Relaxed structures: Pnma GeSe(100) on R-3m CuGaO2(01-12)

4 cells of GeSe(100) on 4 of CuGaO2(01-12), with [01-1] along [2-1-10]; the film is strained by +4.7% and −2.3% in the plane and −0.7% along its normal. The learned potential PET-MAD placed the film on the substrate, for up to three pairs of terminations. DFT then relaxed up to 6 Å on each side of the interface, with the rest of the substrate held and the rest of the film rigid, and the same atoms of each slab alone.

The interface (36 Cu, 36 Ga, 40 Ge, 72 O and 40 Se atoms), relaxed in r2SCAN+rVV10:
224
Lattice="-5.92 0 0 -2.96 -11.9525 0 0 0 61.44" pbc="T T F"
O -5.921 -10.101 6.952
O -2.961 -10.101 6.952
O -5.921 -4.125 6.952
O -2.961 -4.125 6.952
Cu -5.919 -11.871 7.521
Cu -2.959 -11.871 7.521
Ga -7.401 -9.088 7.539
Ga -4.441 -9.088 7.539
Cu -5.919 -5.895 7.521
Cu -2.959 -5.895 7.521
Ga -4.441 -3.112 7.539
Ga -1.481 -3.112 7.539
O -5.919 -7.724 7.906
O -2.959 -7.724 7.906
O -5.919 -1.748 7.906
O -2.959 -1.748 7.906
O -7.399 -9.338 9.456
O -4.439 -9.338 9.456
O -4.439 -3.362 9.456
O -1.479 -3.362 9.456
Ga -5.92 -8.104 9.89
Ga -2.96 -8.104 9.89
Ga -5.92 -2.128 9.89
Ga -2.96 -2.128 9.89
Cu -7.397 -11.114 9.956
Cu -4.437 -11.114 9.956
Cu -4.437 -5.138 9.956
Cu -1.477 -5.138 9.956
O -7.399 -6.916 10.43
O -4.439 -6.916 10.43
O -4.439 -0.94 10.43
O -1.479 -0.94 10.43
O -5.92 -8.601 11.829
O -2.96 -8.601 11.829
O -5.92 -2.624 11.829
O -2.96 -2.624 11.829
Cu -5.92 -10.374 12.358
Cu -2.96 -10.374 12.358
Ga -7.4 -7.386 12.358
Ga -4.44 -7.386 12.358
Cu -5.92 -4.398 12.358
Cu -2.96 -4.398 12.358
Ga -4.44 -1.41 12.358
Ga -1.48 -1.41 12.358
O -5.92 -6.172 12.887
O -2.96 -6.172 12.887
O -5.92 -0.196 12.887
O -2.96 -0.196 12.887
O -7.4 -7.867 14.285
O -4.44 -7.867 14.285
O -4.44 -1.891 14.285
O -1.48 -1.891 14.285
Cu -7.4 -9.641 14.814
Cu -4.44 -9.641 14.814
Ga -5.92 -6.653 14.814
Ga -2.96 -6.653 14.814
Cu -4.44 -3.665 14.814
Cu -1.48 -3.665 14.814
Ga -5.92 -0.677 14.814
Ga -2.96 -0.677 14.814
O -7.4 -11.415 15.344
O -4.44 -11.415 15.344
O -4.44 -5.439 15.344
O -1.48 -5.439 15.344
O -5.92 -7.134 16.741
O -2.96 -7.134 16.741
O -5.92 -1.158 16.741
O -2.96 -1.158 16.741
Ga -7.4 -11.896 17.271
Ga -4.44 -11.896 17.271
Cu -5.92 -8.908 17.271
Cu -2.96 -8.908 17.271
Ga -4.44 -5.92 17.271
Ga -1.48 -5.92 17.271
Cu -5.92 -2.932 17.271
Cu -2.96 -2.932 17.271
O -5.92 -10.682 17.8
O -2.96 -10.682 17.8
O -5.92 -4.706 17.8
O -2.96 -4.706 17.8
O -7.4 -6.401 19.198
O -4.44 -6.401 19.198
O -4.44 -0.425 19.198
O -1.48 -0.425 19.198
Ga -5.92 -11.164 19.727
Ga -2.96 -11.164 19.727
Cu -7.4 -8.175 19.727
Cu -4.44 -8.175 19.727
Ga -5.92 -5.187 19.727
Ga -2.96 -5.187 19.727
Cu -4.44 -2.199 19.727
Cu -1.48 -2.199 19.727
O -7.4 -9.949 20.256
O -4.44 -9.949 20.256
O -4.44 -3.973 20.256
O -1.48 -3.973 20.256
O -5.92 -11.645 21.654
O -2.96 -11.645 21.654
O -5.92 -5.668 21.654
O -2.96 -5.668 21.654
Ga -7.4 -10.431 22.183
Ga -4.44 -10.431 22.183
Cu -5.92 -7.442 22.183
Cu -2.96 -7.442 22.183
Ga -4.44 -4.454 22.183
Ga -1.48 -4.454 22.183
Cu -5.92 -1.466 22.183
Cu -2.96 -1.466 22.183
O -5.913 -9.222 22.705
O -2.954 -9.222 22.706
O -5.927 -3.246 22.705
O -2.967 -3.246 22.703
O -7.385 -10.895 24.122
O -4.426 -10.894 24.124
O -4.456 -4.921 24.122
O -1.497 -4.918 24.12
Ga -5.897 -9.691 24.642
Ga -2.937 -9.691 24.643
Cu -7.391 -6.697 24.579
Cu -4.434 -6.7 24.587
Ga -5.947 -3.718 24.643
Ga -2.985 -3.712 24.636
Cu -4.456 -0.722 24.584
Cu -1.484 -0.722 24.584
O -7.369 -8.467 25.088
O -4.411 -8.471 25.1
O -4.475 -2.497 25.088
O -1.513 -2.493 25.093
O -5.896 -10.072 26.641
O -2.918 -10.07 26.636
O -5.961 -4.104 26.641
O -2.994 -4.1 26.63
Cu -2.982 -11.876 27.041
Ga -4.375 -8.754 27.03
Ga -7.338 -8.728 27.014
Cu -2.912 -5.897 27.044
Ga -4.502 -2.78 27.012
Ga -1.558 -2.761 27.025
Cu -5.968 -11.866 27.086
Cu -5.91 -5.902 27.071
O -5.851 -7.679 27.53
O -2.885 -7.667 27.519
O -5.994 -1.704 27.506
O -3.048 -1.7 27.508
Ge -1.759 -5.92 29.835
Ge -6.258 -11.697 29.895
Ge -4.291 -8.743 29.923
Ge -5.357 -2.794 29.943
Se -1.885 -3.361 30.041
Se -4.311 -6.234 30.139
Se -6.743 -9.2 30.222
Se -5.745 -0.294 30.201
Se -3.73 -9.228 32.364
Se -7.264 -6.224 32.391
Se -4.919 -3.301 32.408
Se -2.772 -0.341 32.382
Ge -4.757 -5.846 32.637
Ge -2.446 -2.852 32.569
Ge -3.297 -11.75 32.668
Ge -7.174 -8.745 32.706
Ge -7.184 -11.027 35.352
Ge -4.964 -8.039 35.352
Ge -2.744 -5.051 35.352
Ge -0.524 -2.063 35.352
Se -4.716 -10.563 35.65
Se -2.496 -7.575 35.65
Se -6.196 -4.586 35.65
Se -3.976 -1.598 35.65
Se -7.675 -10.558 37.838
Se -5.455 -7.57 37.838
Se -3.235 -4.582 37.838
Se -1.015 -1.594 37.838
Ge -4.223 -11.021 38.133
Ge -2.003 -8.033 38.133
Ge -5.704 -5.045 38.133
Ge -3.484 -2.057 38.133
Ge -6.237 -11.746 40.759
Ge -4.017 -8.758 40.759
Ge -1.797 -5.77 40.759
Ge -5.497 -2.782 40.759
Se -6.485 -9.226 41.064
Se -4.265 -6.237 41.064
Se -2.045 -3.249 41.064
Se -5.745 -0.261 41.064
Se -3.522 -9.222 43.239
Se -7.222 -6.234 43.239
Se -5.002 -3.246 43.239
Se -2.782 -0.258 43.239
Ge -3.273 -11.746 43.545
Ge -6.973 -8.758 43.545
Ge -4.753 -5.769 43.545
Ge -2.533 -2.781 43.545
Ge -7.184 -11.027 46.176
Ge -4.964 -8.039 46.176
Ge -2.744 -5.051 46.176
Ge -0.524 -2.063 46.176
Se -4.716 -10.563 46.474
Se -2.496 -7.575 46.474
Se -6.196 -4.586 46.474
Se -3.976 -1.598 46.474
Se -7.675 -10.558 48.662
Se -5.455 -7.57 48.662
Se -3.235 -4.582 48.662
Se -1.015 -1.594 48.662
Ge -4.223 -11.021 48.958
Ge -2.003 -8.033 48.958
Ge -5.704 -5.045 48.958
Ge -3.484 -2.057 48.958
Ge -6.262 -11.808 51.711
Ge -4.042 -8.82 51.711
Ge -1.822 -5.832 51.711
Ge -5.522 -2.844 51.711
Se -6.518 -9.27 51.97
Se -4.298 -6.282 51.97
Se -2.078 -3.294 51.97
Se -5.778 -0.305 51.97
Se -3.542 -9.285 54.17
Se -7.242 -6.297 54.17
Se -5.022 -3.309 54.17
Se -2.802 -0.321 54.17
Ge -3.282 -11.817 54.429
Ge -6.982 -8.829 54.429
Ge -4.762 -5.841 54.429
Ge -2.542 -2.853 54.429

The strained slab of Pnma GeSe(100) alone (40 Ge and 40 Se atoms), relaxed in r2SCAN+rVV10:
80
Lattice="-5.92 0 0 -2.96 -11.9525 0 0 0 38.4" pbc="T T F"
Ge -6.262 -11.767 6.955
Ge -4.042 -8.779 6.955
Ge -1.823 -5.79 6.955
Ge -5.523 -2.801 6.956
Se -6.523 -9.237 7.184
Se -4.303 -6.249 7.185
Se -2.084 -3.26 7.184
Se -5.783 -0.271 7.184
Se -3.573 -9.224 9.412
Se -7.274 -6.237 9.412
Se -5.053 -3.248 9.412
Se -2.833 -0.26 9.411
Ge -3.312 -11.762 9.657
Ge -7.011 -8.775 9.658
Ge -4.793 -5.786 9.657
Ge -2.571 -2.798 9.657
Ge -7.2 -10.984 12.395
Ge -4.98 -7.995 12.395
Ge -2.76 -5.007 12.395
Ge -0.54 -2.019 12.395
Se -4.732 -10.519 12.693
Se -2.512 -7.531 12.693
Se -6.212 -4.543 12.693
Se -3.992 -1.555 12.693
Se -7.691 -10.515 14.88
Se -5.471 -7.527 14.88
Se -3.251 -4.538 14.88
Se -1.031 -1.55 14.88
Ge -4.239 -10.978 15.176
Ge -2.019 -7.99 15.176
Ge -5.72 -5.002 15.176
Ge -3.499 -2.013 15.176
Ge -6.253 -11.703 17.802
Ge -4.033 -8.715 17.802
Ge -1.813 -5.727 17.802
Ge -5.513 -2.738 17.802
Se -6.501 -9.182 18.107
Se -4.281 -6.194 18.107
Se -2.061 -3.206 18.107
Se -5.761 -0.218 18.107
Se -3.538 -9.178 20.281
Se -7.238 -6.19 20.281
Se -5.018 -3.202 20.281
Se -2.798 -0.214 20.281
Ge -3.289 -11.702 20.588
Ge -6.989 -8.714 20.588
Ge -4.769 -5.726 20.588
Ge -2.549 -2.738 20.588
Ge -7.2 -10.984 23.219
Ge -4.98 -7.995 23.219
Ge -2.76 -5.007 23.219
Ge -0.54 -2.019 23.219
Se -4.732 -10.519 23.517
Se -2.512 -7.531 23.517
Se -6.212 -4.543 23.517
Se -3.992 -1.555 23.517
Se -7.691 -10.515 25.705
Se -5.471 -7.527 25.705
Se -3.251 -4.538 25.705
Se -1.031 -1.55 25.705
Ge -4.239 -10.978 26
Ge -2.019 -7.99 26
Ge -5.72 -5.002 26
Ge -3.499 -2.013 26
Ge -6.278 -11.765 28.753
Ge -4.058 -8.777 28.753
Ge -1.838 -5.788 28.753
Ge -5.538 -2.8 28.753
Se -6.534 -9.226 29.013
Se -4.314 -6.238 29.013
Se -2.094 -3.25 29.013
Se -5.793 -0.262 29.013
Se -3.558 -9.241 31.213
Se -7.258 -6.253 31.213
Se -5.038 -3.265 31.213
Se -2.818 -0.277 31.213
Ge -3.298 -11.773 31.472
Ge -6.998 -8.785 31.472
Ge -4.778 -5.797 31.472
Ge -2.558 -2.809 31.472
